Relaxed structures: Cs4O5At

One point defect at a time was put into Cs4O5At: O vacancy (site 2 of 2); Cs vacancy; O interstitial. The perfect cell has 30 atoms. Its lattice was held, and the atoms relaxed.

A neutral O vacancy (site 2 of 2) in Cs4O5At (I4), 30-atom cell, relaxed in r2SCAN:
29
Lattice="0 9.0939 0 9.0939 0 0 -4.5469 -4.5469 -9.0303" pbc="T T T"
O 0.652 -2.006 -8.974
O -2.022 -0.715 -8.959
O 1.965 0.684 -9.018
O -0.715 1.989 -8.997
At -0.029 -0.009 -8.861
O -0.016 0.025 -6.889
O 3.977 -2.609 -6.126
O 5.284 2.568 -6.089
Cs -0.775 2.712 -6.064
O 2.55 3.834 -6.051
Cs 0.991 -2.64 -6.033
Cs -2.791 -0.616 -6.031
Cs 2.745 0.816 -6.035
At 4.41 4.456 -5.972
O 4.62 4.545 -4.042
O 7.101 -0.693 -3.105
O -0.654 1.984 -3.149
O 0.666 7.076 -3.088
O 2.013 0.656 -3.02
Cs 5.525 1.833 -2.969
Cs 3.605 7.249 -2.986
At 0.004 -0.016 -2.93
Cs 1.825 3.581 -2.935
Cs 7.264 5.524 -2.853
O -0.036 -0.002 -0.97
Cs 2.691 0.933 -0.121
Cs 8.155 2.738 -0.066
Cs 0.916 6.348 -0.073
Cs 6.322 8.179 -0.09

A neutral O vacancy (site 2 of 2) in Cs4O5At (I4), 30-atom cell, relaxed in PBEsol:
29
Lattice="0 9.0267 0 9.0267 0 0 -4.5133 -4.5133 -8.9393" pbc="T T T"
O 0.66 -2.008 -8.901
O -2.018 -0.719 -8.872
O -0.714 1.989 -8.93
At -0.023 -0.009 -8.746
O -0.007 0.03 -6.757
O 3.962 -2.568 -6.093
O 5.272 2.543 -6.059
Cs 1.004 -2.616 -5.979
Cs -2.775 -0.608 -5.975
Cs 2.739 0.814 -5.978
Cs -0.771 2.694 -6.009
O 2.473 3.785 -5.972
At 4.347 4.413 -5.899
O 4.573 4.508 -3.959
O 7.031 -0.693 -3.086
O -0.655 1.985 -3.132
O 0.668 7.007 -3.076
O 2.018 0.657 -2.997
Cs 5.502 1.821 -2.951
Cs 3.565 7.196 -2.963
At 0.003 -0.017 -2.875
Cs 1.8 3.541 -2.9
Cs 7.209 5.5 -2.824
O -0.037 -0.004 -0.899
Cs 2.676 0.94 -0.135
Cs 8.084 2.721 -0.076
Cs 0.927 6.298 -0.08
Cs 6.27 8.105 -0.094
O 6.485 5.201 -0.003

A neutral Cs vacancy in Cs4O5At (I4), 30-atom cell, relaxed in r2SCAN:
29
Lattice="0 9.0939 0 9.0939 0 0 -4.5469 -4.5469 -9.0303" pbc="T T T"
Cs 3.851 -1.852 -9.023
Cs -3.485 2.031 -8.988
Cs 1.732 3.767 -9.002
At 0.091 0.01 -8.838
O 0.03 0.024 -6.902
Cs -2.695 -1.028 -6.156
O 3.857 -2.613 -6.056
Cs 2.831 0.88 -6.118
O 2.602 3.857 -6.065
Cs 0.879 -2.749 -6.039
O 5.232 2.601 -5.989
Cs -0.901 2.765 -5.994
At 4.541 4.541 -5.779
O -2.617 5.2 -5.833
O 4.443 4.542 -3.831
O 1.732 0.61 -3.439
O 7.088 -0.691 -3.195
O 0.569 7.145 -3.059
Cs 5.344 1.787 -2.97
O -0.779 1.894 -3.05
Cs 1.805 3.526 -2.959
Cs 7.247 5.399 -2.955
Cs 3.573 7.32 -3.04
At -0.104 -0.028 -2.884
O -0.06 -0.008 -0.947
O 2.762 3.962 -0.157
O 4.02 6.442 -0.15
O 5.349 2.706 -0.097
O 6.531 5.241 -0.032

A neutral Cs vacancy in Cs4O5At (I4), 30-atom cell, relaxed in PBEsol:
29
Lattice="0 9.0267 0 9.0267 0 0 -4.5133 -4.5133 -8.9393" pbc="T T T"
Cs -3.448 2.013 -8.907
Cs 1.723 3.725 -8.918
At 0.085 0.013 -8.747
O 0.027 0.02 -6.796
Cs -2.67 -1.039 -6.113
Cs 2.81 0.886 -6.075
Cs 0.886 -2.724 -5.99
O 3.826 -2.588 -6.015
O 2.574 3.826 -6.013
O 5.198 2.583 -5.95
Cs -0.905 2.744 -5.941
O -2.586 5.168 -5.765
At 4.504 4.509 -5.688
O 4.405 4.509 -3.728
O 1.733 0.608 -3.439
O 7.022 -0.697 -3.192
O -0.782 1.899 -3.027
O 0.577 7.071 -3.035
Cs 3.531 7.271 -3.007
At -0.103 -0.029 -2.854
Cs 5.327 1.771 -2.934
Cs 1.791 3.469 -2.912
Cs 7.207 5.372 -2.916
O -0.066 -0.009 -0.904
O 2.712 3.929 -0.158
O 5.322 2.67 -0.106
O 3.978 6.428 -0.142
Cs 8.318 2.676 0
O 6.501 5.223 -0.03

A neutral O interstitial in Cs4O5At (I4), 30-atom cell, relaxed in r2SCAN:
31
Lattice="0 9.0939 0 9.0939 0 0 -4.5469 -4.5469 -9.0303" pbc="T T T"
O -1.954 -0.52 -9.02
O 1.954 0.52 -9.02
Cs -2.043 -3.481 -8.848
At 0 0 -8.775
Cs 2.043 3.481 -8.848
O 0 0 -6.824
O 3.873 -2.712 -6.316
O 5.221 2.712 -6.316
Cs 0.887 -2.783 -6.061
Cs -2.833 -0.882 -6.127
Cs 2.833 0.882 -6.127
Cs -0.887 2.783 -6.061
O 2.626 3.85 -5.8
O -2.626 5.244 -5.8
At 4.547 4.547 -5.735
O 4.547 4.547 -3.784
O 7.27 -0.657 -3.455
O 1.824 0.657 -3.455
O -0.662 1.896 -3.169
O 0.662 7.198 -3.169
At 0 0 -3.002
Cs 5.409 1.721 -2.962
Cs 3.685 7.372 -2.962
Cs 1.853 3.605 -2.929
Cs 7.241 5.489 -2.929
O 0 0 -1.074
O 4.547 0 -1.057
O 5.044 2.644 -0.116
Cs 8.051 2.623 -0.126
Cs 1.043 6.471 -0.126
O 4.05 6.45 -0.116

A neutral O interstitial in Cs4O5At (I4), 30-atom cell, relaxed in PBEsol:
31
Lattice="0 9.0267 0 9.0267 0 0 -4.5133 -4.5133 -8.9393" pbc="T T T"
O -1.964 -0.52 -8.924
O 1.964 0.52 -8.924
Cs -2.038 -3.444 -8.746
At 0 0 -8.682
Cs 2.038 3.444 -8.746
O 0 0 -6.718
O 3.842 -2.7 -6.298
O 5.185 2.7 -6.298
Cs -2.82 -0.881 -6.082
Cs 2.82 0.881 -6.082
Cs 0.889 -2.757 -5.995
Cs -0.889 2.757 -5.995
O 2.591 3.81 -5.736
At 4.513 4.513 -5.657
O -2.591 5.217 -5.736
O 4.513 4.513 -3.693
O 7.194 -0.659 -3.453
O 1.833 0.659 -3.453
O -0.669 1.909 -3.136
O 0.669 7.118 -3.136
At 0 0 -2.982
Cs 5.379 1.699 -2.923
Cs 1.844 3.551 -2.895
Cs 7.183 5.476 -2.895
Cs 3.648 7.327 -2.923
O 0 0 -1.04
O 4.513 0 -1.019
O 5.003 2.596 -0.127
Cs 7.985 2.604 -0.139
Cs 1.042 6.422 -0.139
O 4.024 6.431 -0.127
